Relaxed surfaces of Ba2Pt2Al (Fdd2)

Miller indices refer to the conventional cell with roughly a = 10.4 Å, b = 15.8 Å, c = 6.4 Å. A slab's termination, or an adsorbate's site, needn't be the most stable one. Unless it was free, the lattice is the bulk crystal's, which may come from another functional.

A (111) slab (6 Al, 12 Ba and 12 Pt atoms), relaxed in r2SCAN with the first 13 atoms held:
30
Lattice="6.1807 0 0 -1.6003 8.3941 0 0 0 30.411" pbc="T T F"
Pt -0.066 3.426 12.226
Ba 1.562 6.29 12.26
Ba 0.072 0.142 13.025
Al 4.844 4.877 13.926
Pt 4.625 2.431 14.747
Ba 1.666 3.617 15.144
Pt 3.232 6.515 15.079
Pt 0.142 6.637 15.12
Al 3.354 0.244 15.207
Ba 0.176 0.498 16.941
Pt 3.135 1.68 17.351
Ba 4.763 4.544 17.386
Ba 1.672 6.79 18.151
Ba 2.985 1.624 7.894
Al 1.73 6.694 9.06
Ba 4.808 5.298 9.452
Pt 1.556 4.249 9.689
Pt 4.929 0.012 9.867
Pt -0.048 8.301 9.873
Al 0.221 2.095 10.074
Ba 3.225 2.291 11.75
Al 1.83 3.145 19.01
Pt 1.733 0.719 19.823
Ba 4.79 1.923 20.24
Pt 0.307 4.779 20.279
Pt 3.231 4.885 20.291
Al -1.252 6.768 20.347
Pt 0.262 0.106 22.06
Ba 1.724 7.118 22.266
Ba 1.571 2.849 22.483

A (551) slab (14 Al, 28 Ba and 28 Pt atoms), relaxed in r2SCAN with the first 25 atoms held:
70
Lattice="9.5625 0 0 -2.9605 16.3344 0 0 0 27.7855" pbc="T T F"
Ba -0.332 9.788 11.665
Pt 5.937 9.854 11.674
Al 6.602 16.252 12.431
Pt 4.35 14.974 12.456
Ba 3.482 11.693 12.629
Ba 3.12 1.978 12.936
Al 1.821 14.738 12.857
Ba 6.934 6.91 13.049
Pt 0.665 6.962 13.007
Pt -0.708 15.149 13.076
Ba -0.332 3.733 13.367
Pt 5.937 3.799 13.376
Al 6.602 10.197 14.134
Pt 4.35 8.919 14.159
Ba 3.482 5.638 14.332
Al 1.821 8.683 14.559
Ba 0.159 12.257 14.638
Pt 0.665 0.907 14.71
Ba 6.934 0.855 14.751
Pt -0.708 9.093 14.778
Ba 6.27 14.012 15.07
Pt 2.976 14.078 15.079
Al 6.602 4.142 15.836
Pt 4.35 2.864 15.861
Ba 0.522 15.917 16.034
Ba 1.614 9.23 7.428
Ba 3.618 5.182 8.054
Pt 4.406 8.273 8.103
Pt 0.824 6.463 8.626
Ba 7.27 7.474 8.738
Ba 0.268 3.128 9.189
Al 0.097 11.908 9.222
Pt 7.474 10.62 9.32
Al 4.888 10.338 9.396
Ba 3.314 13.972 9.37
Pt 2.46 11.088 9.726
Ba -0.566 15.95 9.661
Pt 3.459 2.795 9.973
Pt 5.929 16.161 10.136
Ba 6.428 1.557 10.626
Pt 7.365 4.758 10.806
Al 0.015 5.984 10.849
Ba 3.142 7.916 10.989
Ba 6.902 13.047 11.079
Al 4.846 4.491 11.214
Pt 0.597 13.358 11.177
Pt 2.257 4.885 11.42
Al 1.722 2.707 16.21
Pt 7.226 11.148 16.439
Ba 0.174 6.231 16.471
Pt 8.799 2.876 16.589
Pt 3.023 7.991 16.621
Ba 6.264 7.984 16.638
Ba 3.818 11.06 16.575
Pt 1.246 13.212 17.348
Al 3.625 14.259 17.567
Al -1.199 13.028 17.808
Ba 0.259 9.989 17.952
Pt 5.865 13.234 17.981
Pt 7.322 4.725 18.128
Ba 0.27 0.132 18.297
Pt 2.695 2.245 18.36
Ba 4.159 5.056 18.363
Ba 5.872 1.784 18.539
Al 2.461 7.791 19.02
Pt 0.067 7.176 19.371
Pt 4.94 8.002 19.354
Al 7.136 6.782 19.541
Ba 0.346 4.156 19.807
Ba 5.933 10.789 19.894

A (210) slab (20 Al, 40 Ba and 40 Pt atoms), relaxed in r2SCAN with the first 34 atoms held:
100
Lattice="12.5798 0 0 -3.145 16.7582 0 0 0 28.4135" pbc="T T F"
Pt 4.467 5.277 11.968
Pt 10.757 5.277 11.968
Pt -0.25 13.778 12.009
Pt 6.04 13.778 12.009
Ba 2.956 14.879 12.254
Ba 9.246 14.879 12.254
Al 4.803 2.923 12.945
Al 11.093 2.923 12.945
Ba -0.189 7.724 13.637
Ba 6.101 7.724 13.637
Pt 4.467 0.568 13.923
Pt 10.757 0.568 13.923
Pt 2.895 8.826 13.882
Pt 9.185 8.826 13.882
Ba -1.762 11.785 14.023
Ba 4.528 11.785 14.023
Al 0.086 15.069 14.207
Al 6.376 15.069 14.207
Ba 1.383 1.595 14.39
Ba 7.673 1.595 14.39
Pt -0.25 4.554 14.531
Pt 6.04 4.554 14.531
Pt 1.322 12.811 14.491
Pt 7.612 12.811 14.491
Ba 2.956 5.655 14.777
Ba 9.246 5.655 14.777
Al 1.658 10.457 15.468
Al 7.948 10.457 15.468
Ba 2.956 15.259 16.16
Ba 9.246 15.259 16.16
Pt 1.322 8.102 16.446
Pt 7.612 8.102 16.446
Pt -0.25 16.36 16.405
Pt 6.04 16.36 16.405
Al 1.662 4.632 8.32
Ba 3.135 9.679 8.413
Ba 9.424 9.707 8.383
Ba 7.247 13.638 8.534
Ba 0.929 13.681 8.552
Ba 4.625 3.162 9.01
Ba 10.703 3.522 8.971
Pt -0.066 10.646 9.122
Pt 6.196 10.576 9.123
Al 0.21 0.038 9.233
Pt 1.111 2.392 9.169
Al 3.281 16.646 9.323
Pt 7.533 2.074 9.353
Ba 6.122 7.414 9.428
Ba -0.204 7.464 9.531
Pt -2.172 14.476 9.529
Pt 3.034 6.163 9.615
Pt 9.257 6.61 9.571
Pt 4.287 14.433 9.616
Al -1.53 12.221 10.426
Al 4.786 12.139 10.465
Ba 2.98 0.155 11.012
Ba 9.358 0.171 10.961
Pt 12.281 1.345 11.388
Ba 7.68 4.362 11.419
Pt -1.846 9.842 11.373
Pt 4.418 9.794 11.376
Pt 5.934 1.26 11.487
Ba 1.373 4.294 11.601
Al 3.259 7.58 11.672
Al 9.577 7.595 11.716
Ba 1.428 10.906 11.8
Ba 7.73 10.886 11.798
Ba 4.566 2.473 16.63
Ba 10.883 2.494 16.605
Al 0.136 5.781 16.746
Al 6.409 5.81 16.687
Ba 10.807 9.076 16.811
Pt 2.8 12.123 16.929
Pt 7.567 3.563 16.96
Ba 4.532 9.019 17.002
Pt 9.145 12.019 17.028
Pt 1.292 3.565 17.112
Ba -0.159 13.215 17.398
Ba 6.226 13.2 17.447
Al 1.61 1.165 17.988
Al 7.953 1.255 17.953
Pt -0.073 7.227 18.794
Pt 4.331 15.702 18.774
Ba 9.219 5.923 18.855
Pt 6.095 6.745 18.854
Pt -2.132 15.644 18.865
Ba 2.985 5.942 19.005
Pt 4.396 11.304 19.063
Al 3.306 13.5 19.088
Al 9.655 13.331 19.18
Pt 3.044 2.745 19.315
Pt 9.401 2.778 19.302
Pt -2.025 10.973 19.252
Ba 1.486 10.226 19.414
Ba 7.565 9.855 19.45
Ba 0.91 16.457 19.869
Ba 7.281 16.495 19.882
Ba -0.021 3.719 20.024
Ba 6.293 3.656 20.014
Al -1.47 8.73 20.091

A (011) slab (8 Al, 16 Ba and 16 Pt atoms), relaxed in r2SCAN with the first 20 atoms held:
40
Lattice="8.5453 0 0 0 10.6414 0 0 0 25.9876" pbc="T T F"
Pt 2.577 4.335 10.824
Pt 6.85 8.967 10.824
Ba 7.871 3.529 11.294
Ba 3.598 9.773 11.294
Al 8.514 0 11.844
Al 4.241 2.66 11.844
Ba 5.086 6.19 11.883
Ba 0.814 7.112 11.883
Pt 6.152 0.986 12.239
Pt 1.879 1.675 12.239
Pt 5.693 3.646 13.748
Pt 1.42 9.656 13.748
Ba 2.441 4.452 14.218
Ba 6.713 8.85 14.218
Ba 3.929 0.869 14.807
Ba 8.201 1.791 14.807
Al 7.356 5.321 14.768
Al 3.084 7.981 14.768
Pt 4.995 6.306 15.163
Pt 0.722 6.995 15.163
Ba 5.718 4.988 7.746
Ba 1.445 8.314 7.746
Pt 8.214 3.295 8.18
Pt 3.942 10.006 8.18
Ba 6.591 0.657 8.85
Ba 2.319 2.003 8.85
Al 0.916 5.255 8.966
Al 5.188 8.047 8.966
Pt 3.257 6.457 9.344
Pt 7.53 6.845 9.344
Pt 0.298 4.705 16.681
Pt 4.571 8.597 16.681
Al 5.304 0.055 17.743
Pt 7.706 0.809 17.678
Pt 3.433 1.852 17.678
Al 1.031 2.606 17.743
Ba 6.123 3.4 17.675
Ba 1.851 9.902 17.675
Ba 2.927 5.822 17.763
Ba 7.2 7.479 17.763

A (111) slab (12 Al, 24 Ba and 24 Pt atoms), relaxed in r2SCAN with the first 28 atoms held:
60
Lattice="9.5625 0 0 3.6415 10.851 0 0 0 31.2107" pbc="T T F"
Ba 10.084 3.73 12.616
Ba 7.124 9.155 12.616
Pt 2.976 1.699 13.025
Pt 9.578 7.124 13.025
Ba 6.27 1.642 13.06
Ba 3.31 7.067 13.06
Ba 0.159 0.005 13.825
Ba 6.761 5.43 13.825
Al 3.641 3.509 14.726
Al 10.243 8.935 14.726
Pt 1.389 2.53 15.547
Pt 7.991 7.956 15.547
Ba 3.973 0.27 15.943
Pt 7.267 0.284 15.878
Pt 5.894 3.055 15.92
Pt 4.307 5.709 15.878
Ba 10.575 5.695 15.943
Pt 2.933 8.48 15.92
Al 8.423 2.598 16.007
Al 5.462 8.023 16.007
Ba 0.522 0.084 17.741
Ba 7.124 5.509 17.741
Ba 3.31 3.421 18.185
Pt 9.578 3.478 18.151
Ba 9.912 8.847 18.185
Pt 6.617 8.904 18.151
Ba 6.761 1.784 18.951
Ba 3.801 7.21 18.951
Ba 5.709 5.143 7.754
Pt 2.721 5.405 8.449
Ba 6.567 9.457 8.627
Ba 9.735 3.449 8.705
Al 3.678 7.198 9.721
Al 6.703 1.82 9.81
Ba 10.577 9.289 10.3
Pt 7.134 4.198 10.411
Pt 4.479 0.71 10.514
Pt 5.993 6.838 10.501
Pt 10.905 6.189 10.646
Pt 8.949 1.053 10.659
Ba 3.92 3.758 10.702
Pt 4.373 9.406 10.675
Al 8.431 6.321 10.834
Al 1.903 0.82 10.942
Al 10.007 5.292 19.906
Al 7.337 10.568 19.894
Pt 7.604 4.246 20.624
Pt 5.143 9.597 20.591
Pt 10.747 7.579 20.876
Al 12.011 9.845 20.896
Pt 2.811 5.209 20.957
Pt 4.519 1.709 21.182
Al 5.087 4.175 21.172
Pt 9.481 10.05 21.163
Ba 1.272 2.386 21.331
Ba 7.547 7.228 21.437
Pt 3.838 10.664 22.731
Ba 7.174 1.76 22.935
Ba 3.23 7.468 23.129
Ba 6.871 10.61 23.331

A (010) slab (8 Al, 16 Ba and 16 Pt atoms), relaxed in r2SCAN with the first 18 atoms held:
40
Lattice="6.2899 0 0 0 10.6414 0 0 0 31.6911" pbc="T T F"
Ba 4.528 4.452 12.673
Ba 1.383 9.773 12.673
Pt 1.322 4.335 13.795
Pt 4.467 9.656 13.795
Pt 2.895 1.675 13.923
Pt 6.04 6.995 13.923
Ba 6.101 1.791 15.045
Ba 2.956 7.112 15.045
Al 3.231 0 15.846
Al 0.086 5.321 15.846
Ba 2.956 3.529 16.646
Ba 6.101 8.85 16.646
Pt 6.04 3.646 17.768
Pt 2.895 8.967 17.768
Pt 4.467 0.986 17.896
Pt 1.322 6.306 17.896
Ba 1.383 0.869 19.018
Ba 4.528 6.19 19.018
Ba 3.616 7.967 7.912
Ba 5.956 3.716 8.341
Al 0.95 10.175 8.964
Pt 1.267 1.7 9.84
Pt 5.907 8.4 9.799
Pt 3.032 3.757 9.982
Pt 4.444 6.073 10.1
Ba 4.389 0.724 10.659
Ba 1.395 6.193 11.022
Al 1.752 2.756 11.948
Al 4.722 7.936 11.919
Al 4.897 2.564 19.743
Al 1.577 8.026 19.772
Ba 4.54 9.769 20.669
Ba 1.244 4.597 21.032
Pt 1.299 9.889 21.591
Pt 6.177 1.564 21.709
Pt 4.412 3.621 21.851
Pt 2.762 7.562 21.892
Al 4.095 5.787 22.727
Ba 2.811 1.604 23.35
Ba 0.471 7.995 23.779

A (121) slab (10 Al, 20 Ba and 20 Pt atoms), relaxed in r2SCAN with the first 20 atoms held:
50
Lattice="6.1807 0 0 -0.2204 19.2303 0 0 0 27.9947" pbc="T T F"
Pt 1.521 1.336 11.757
Ba 1.336 14.164 11.876
Al 3.134 3.241 12.375
Al 4.624 8.049 12.375
Pt 4.405 5.473 12.514
Ba 4.432 11.815 12.482
Pt 4.294 15.194 12.586
Ba 1.446 6.51 13.212
Ba 5.922 17.945 13.383
Pt 3.012 9.32 13.922
Pt -0.079 9.426 13.994
Ba 6.137 3.024 14.114
Al 1.534 11.332 14.612
Al 3.024 16.139 14.612
Ba 3.052 0.675 14.719
Pt 2.915 4.054 14.823
Pt 2.804 13.563 14.751
Ba -0.154 14.6 15.45
Ba 4.542 6.805 15.62
Pt 1.411 17.411 16.159
Ba 4.537 10.315 7.352
Pt 1.516 9.263 7.666
Ba 1.096 14.993 7.987
Al 1.439 11.625 8.105
Al 0.134 7.442 8.37
Ba 3.129 6.423 9.427
Pt 5.795 12.623 9.389
Pt 3.091 12.802 9.416
Ba 6.087 3.5 10.131
Al 4.527 14.668 10.176
Al -0.148 19.191 10.32
Pt 5.946 16.717 10.356
Pt 5.924 6.792 10.619
Ba 2.938 17.825 10.583
Ba 1.3 9.785 10.896
Pt 4.582 1.269 11.714
Pt 4.433 17.473 16.271
Ba 4.484 11.108 16.426
Al 1.657 5.029 16.842
Al 0.134 0.06 16.898
Pt 1.55 2.476 16.949
Pt 1.373 12.131 16.893
Ba 4.587 3.325 17.618
Ba 1.432 8.689 17.72
Ba 2.745 14.904 17.8
Pt 6.01 6.04 18.215
Pt 3.274 6.109 18.371
Ba 2.886 19.082 18.803
Pt 0.207 1.295 18.987
Ba 1.351 4.193 20.101

A (031) slab (12 Al, 24 Ba and 24 Pt atoms), relaxed in r2SCAN with the first 20 atoms held:
60
Lattice="10.6414 0 0 0 12.3348 0 0 0 27.1533" pbc="T T F"
Pt 4.335 0.073 11.969
Ba 1.791 2.035 11.952
Pt 8.967 6.241 11.969
Ba 0.869 8.202 11.952
Al 5.321 2.34 12.741
Al 7.981 8.507 12.741
Pt 0.986 5.121 13.08
Pt 1.675 11.288 13.08
Ba 8.85 3.066 13.176
Ba 4.452 9.233 13.176
Pt 3.646 3.835 13.995
Ba 6.19 5.797 13.978
Pt 9.656 10.003 13.995
Ba 7.112 11.964 13.978
Al 2.66 6.102 14.767
Al 0 12.269 14.767
Pt 6.306 2.715 15.106
Pt 6.995 8.882 15.106
Ba 3.529 0.66 15.202
Ba 9.773 6.827 15.202
Ba 0.694 0.814 7.75
Ba 1.966 6.981 7.75
Pt 4.018 4.922 8.439
Pt 9.284 11.09 8.439
Al 8.132 0.883 8.967
Ba 4.444 1.838 9.002
Al 5.17 7.05 8.967
Ba 8.858 8.005 9.002
Pt 1.669 3.736 9.215
Pt 0.991 9.903 9.215
Ba 7.314 4.353 9.63
Ba 5.988 10.52 9.63
Pt 9.843 2.505 9.936
Pt 3.459 8.672 9.936
Al 0.022 4.831 10.707
Al 2.638 10.998 10.707
Pt 6.759 1.309 10.981
Pt 6.542 7.477 10.981
Ba 3.538 5.466 11.295
Ba 9.764 11.633 11.295
Pt 8.662 1.412 15.969
Pt 4.64 7.58 15.969
Ba 0.792 3.472 16.131
Ba 1.868 9.639 16.131
Al 7.814 3.545 16.804
Al 5.487 9.712 16.804
Pt 0.226 0.569 17.162
Pt 2.434 6.737 17.162
Ba 4.351 4.311 17.462
Ba 8.951 10.479 17.462
Pt 9.319 5.117 17.927
Pt 3.983 11.285 17.927
Al 2.239 0.509 18.405
Al 0.421 6.677 18.405
Ba 6.173 0.911 18.657
Ba 7.129 7.078 18.657
Pt 7.026 3.845 19.078
Pt 6.276 10.013 19.078
Ba 9.928 2.654 19.631
Ba 3.373 8.822 19.631

A (533) slab (16 Al, 32 Ba and 32 Pt atoms), relaxed in r2SCAN with the first 30 atoms held:
80
Lattice="8.5453 0 0 -2.7581 21.6464 0 0 0 28.1897" pbc="T T F"
Al 5.399 15.654 12.127
Ba 1.283 3.574 12.213
Ba -0.344 7.113 12.288
Ba 0.483 16.666 12.308
Pt 3.735 17.577 12.506
Pt -0.078 20.051 12.725
Pt 5.693 9.195 12.76
Ba 5.086 12.331 13.102
Al 6.199 3.843 13.205
Pt 4.194 20.558 13.19
Al -1.989 21.552 13.565
Ba 4.399 0.918 13.746
Ba 2.441 9.472 13.65
Ba 0.814 13.011 13.725
Pt 7.65 1.83 13.944
Pt 3.837 4.303 14.162
Pt -1.695 15.094 14.197
Ba -2.302 18.23 14.539
Pt -0.435 4.811 14.628
Al -1.189 9.741 14.643
Al 1.926 5.805 15.002
Ba 3.598 15.371 15.088
Ba 5.556 6.817 15.183
Ba 1.971 18.91 15.163
Pt 0.262 7.728 15.381
Pt 4.995 10.202 15.6
Pt -0.538 20.993 15.635
Ba 1.614 2.482 15.977
Pt 0.722 10.709 16.065
Al -0.032 15.64 16.08
Ba 3.464 7.989 7.893
Al 2.143 4.308 8.687
Ba 7.052 4.815 8.664
Al -0.227 8.095 8.966
Pt 4.294 3.435 9.134
Pt 0.57 2.537 9.228
Ba 2.435 17.175 9.171
Ba 4.637 13.405 9.389
Ba 2.968 0.639 9.474
Pt 1.407 6.416 9.616
Pt 6.084 8.299 9.98
Pt 0.583 19.197 10.222
Pt 1.861 9.074 10.262
Ba -0.755 10.934 10.549
Al 1.095 13.784 10.492
Al 4.219 9.856 10.744
Ba 6.883 1.177 10.805
Ba 6.004 19.083 10.774
Pt 2.557 11.78 10.986
Ba 4.083 6.269 11.379
Pt -1.241 14.085 11.408
Pt 3.056 14.92 11.53
Pt 4.542 3.185 11.653
Al 2.351 19.601 11.829
Al 2.997 11.793 16.418
Ba 5.728 3.041 16.52
Ba 4.817 21.152 16.531
Ba 6.725 12.813 16.553
Pt 1.375 13.686 16.895
Pt 6.161 16.053 17.002
Pt 3.316 5.334 17.056
Al 1.108 21.49 17.524
Pt 1.807 16.593 17.563
Ba 2.858 8.568 17.691
Al 4.162 17.528 17.803
Ba 0.136 5.328 18.131
Ba 7.072 9.4 18.089
Pt 2.529 19.416 18.142
Pt 4.652 11.309 18.168
Pt 1.496 0.437 18.309
Ba -0.641 18.794 18.465
Al 5.057 5.429 18.783
Pt 5.839 0.542 18.887
Ba 3.815 14.308 19.097
Al 8.081 1.586 19.22
Pt 6.359 3.424 19.371
Ba -0.375 15.05 19.42
Pt 5.682 16.963 19.617
Ba 3.472 2.267 20.035
Ba 4.275 19.746 20.58

A (211) slab (12 Al, 24 Ba and 24 Pt atoms), relaxed in r2SCAN with the first 24 atoms held:
60
Lattice="8.5453 0 0 -3.9155 15.8132 0 0 0 27.3209" pbc="T T F"
Pt 2.577 10.774 11.433
Ba 3.929 5.495 11.55
Ba 1.283 2.598 11.836
Pt -1.236 13.217 11.876
Ba -0.344 6.116 12.232
Pt 3.037 13.68 12.385
Al 6.199 2.776 12.849
Al -3.147 14.636 12.849
Pt 5.693 8.147 12.891
Ba 0.483 15.627 13.121
Pt 7.65 0.704 13.401
Ba 5.086 11.239 13.517
Pt 3.837 3.147 13.844
Ba 2.441 8.342 13.804
Ba 0.814 11.859 14.2
Pt -0.435 3.611 14.353
Al 1.926 4.566 14.816
Al -1.189 8.52 14.816
Pt -1.695 13.891 14.859
Ba 5.556 5.558 15.089
Pt 0.262 6.448 15.369
Ba 1.614 1.169 15.485
Pt 4.995 8.891 15.811
Ba 3.598 14.085 15.771
Ba 3.669 6.802 7.941
Ba 1.315 10.708 8.08
Al 1.968 3.638 8.419
Ba 6.991 4.152 8.636
Pt 4.185 2.937 8.747
Ba 2.991 0.026 8.778
Pt 0.5 1.757 8.794
Al -0.243 7.462 8.97
Pt -0.543 12.703 9.282
Pt 1.337 5.675 9.558
Ba 4.842 12.529 9.837
Pt 6.078 7.377 10.036
Ba 6.822 0.336 10.248
Pt 1.855 8.327 10.209
Al 4.233 8.932 10.848
Al 1.194 12.841 10.953
Ba -0.832 9.976 11.101
Pt 4.559 2.359 11.201
Ba 5.709 1.72 16.091
Pt 0.668 9.361 16.341
Al 3.003 10.324 16.692
Pt 3.293 3.881 16.837
Al -0.076 14.274 16.794
Pt 1.358 12.159 17.211
Ba -1.819 11.516 17.426
Pt -2.45 14.785 17.647
Ba 2.791 7.048 17.718
Ba 0.121 3.811 17.9
Ba -1.587 7.78 18.15
Pt 1.889 14.871 18.217
Al 5.073 3.939 18.541
Pt 4.496 9.694 18.515
Al 8.055 0.055 18.647
Pt 6.336 1.868 18.971
Ba 3.427 0.708 19.49
Ba 3.109 12.318 19.681

A (351) slab (10 Al, 20 Ba and 20 Pt atoms), relaxed in r2SCAN with the first 17 atoms held:
50
Lattice="10.8317 0 0 -2.8652 11.0813 0 0 0 26.3309" pbc="T T F"
Ba 6.131 4.575 11.209
Al 2.688 8.898 11.313
Pt 9.791 0.447 11.365
Ba -1.17 9.555 11.785
Ba 4.371 1.252 12.331
Pt 4.25 10.544 12.562
Ba 0.715 6.276 12.862
Al 8.23 1.742 12.974
Pt 8.76 4.252 13.15
Pt 3.344 4.344 13.239
Ba 0.778 2.421 13.424
Al 8.167 6.745 13.528
Pt 1.573 9.375 13.58
Ba 4.308 7.402 14
Ba 6.985 10.179 14.546
Pt -1.103 8.39 14.777
Ba 6.194 4.122 15.078
Ba 4.319 5.702 7.821
Ba 3.377 0.058 8.043
Pt 6.748 4.01 8.449
Al 7.978 6.109 8.702
Ba 0.62 7.106 8.823
Pt 2.949 8.995 8.92
Pt -2.11 8.527 9.012
Ba 7.136 0.689 9.28
Pt 4.419 2.732 9.286
Al -2.661 10.975 9.266
Ba 9.891 3.349 9.927
Pt 1.753 1.627 10.304
Ba 5.959 8.542 10.408
Al 2.735 3.937 10.69
Pt 3.192 6.397 10.799
Pt 8.795 6.408 11.075
Al -0.007 10.517 15.236
Pt 8.761 2.119 15.419
Pt 3.438 1.895 15.502
Ba 6.185 0.029 15.586
Al 2.86 4.338 15.649
Pt 7.327 7.29 15.742
Ba -1.322 5.114 16.418
Pt 5.506 9.324 17.163
Al 8.821 0.678 17.419
Al 5.64 6.822 17.382
Pt 1.412 5.092 17.495
Pt 4.048 5.114 17.641
Pt 0.543 10.935 17.585
Ba 1.17 2.112 17.8
Ba 2.268 8.07 17.842
Ba -2.148 9.111 17.983
Ba 5.155 2.409 18.542

A (130) slab (10 Al, 20 Ba and 20 Pt atoms), relaxed in r2SCAN with the first 14 atoms held:
50
Lattice="6.2899 0 0 0 17.8303 0 0 0 27.2333" pbc="T T F"
Ba 6.101 6.01 12.102
Pt 4.467 2.967 12.22
Pt 1.322 11.323 12.642
Ba 2.956 8.279 12.76
Pt 6.04 0.643 13.521
Ba 4.528 15.639 13.535
Al 3.231 4.763 13.617
Al 1.658 13.678 13.617
Pt 6.04 8.884 13.713
Ba 4.528 11.718 13.699
Ba 2.956 1.247 14.473
Pt 1.322 16.034 14.591
Pt 4.467 6.559 15.013
Ba 6.101 3.516 15.131
Ba 2.741 17.745 7.742
Pt 1.447 3.031 8.328
Ba 5.004 7.545 8.547
Ba 4.617 3.404 8.759
Al 1.749 5.349 9.019
Pt 0.019 0.806 9.158
Pt 5.701 10.365 9.161
Ba 2.637 10.766 9.212
Al 3.231 14.667 9.538
Pt 4.627 16.605 9.811
Pt 1.556 7.616 10.039
Ba 6.073 13.207 10.135
Pt 3.132 5.382 11.122
Al 4.869 0.75 11.243
Ba 1.45 2.641 11.284
Al 0.184 9.459 11.267
Pt 2.75 13.257 11.404
Ba 1.414 16.626 11.357
Pt 2.75 14.099 15.83
Ba 1.45 6.886 15.949
Ba 1.414 10.731 15.877
Al 0.184 0.068 15.966
Al 4.869 8.776 15.991
Pt 3.132 4.145 16.112
Ba 6.073 14.15 17.098
Pt 1.556 1.911 17.195
Pt 4.627 10.752 17.422
Al 3.231 12.69 17.695
Ba 2.637 16.591 18.021
Pt 0.019 8.721 18.075
Pt 5.701 16.992 18.073
Al 1.749 4.178 18.214
Ba 4.617 6.123 18.474
Ba 5.004 1.981 18.686
Pt 1.447 6.495 18.905
Ba 2.741 9.612 19.491
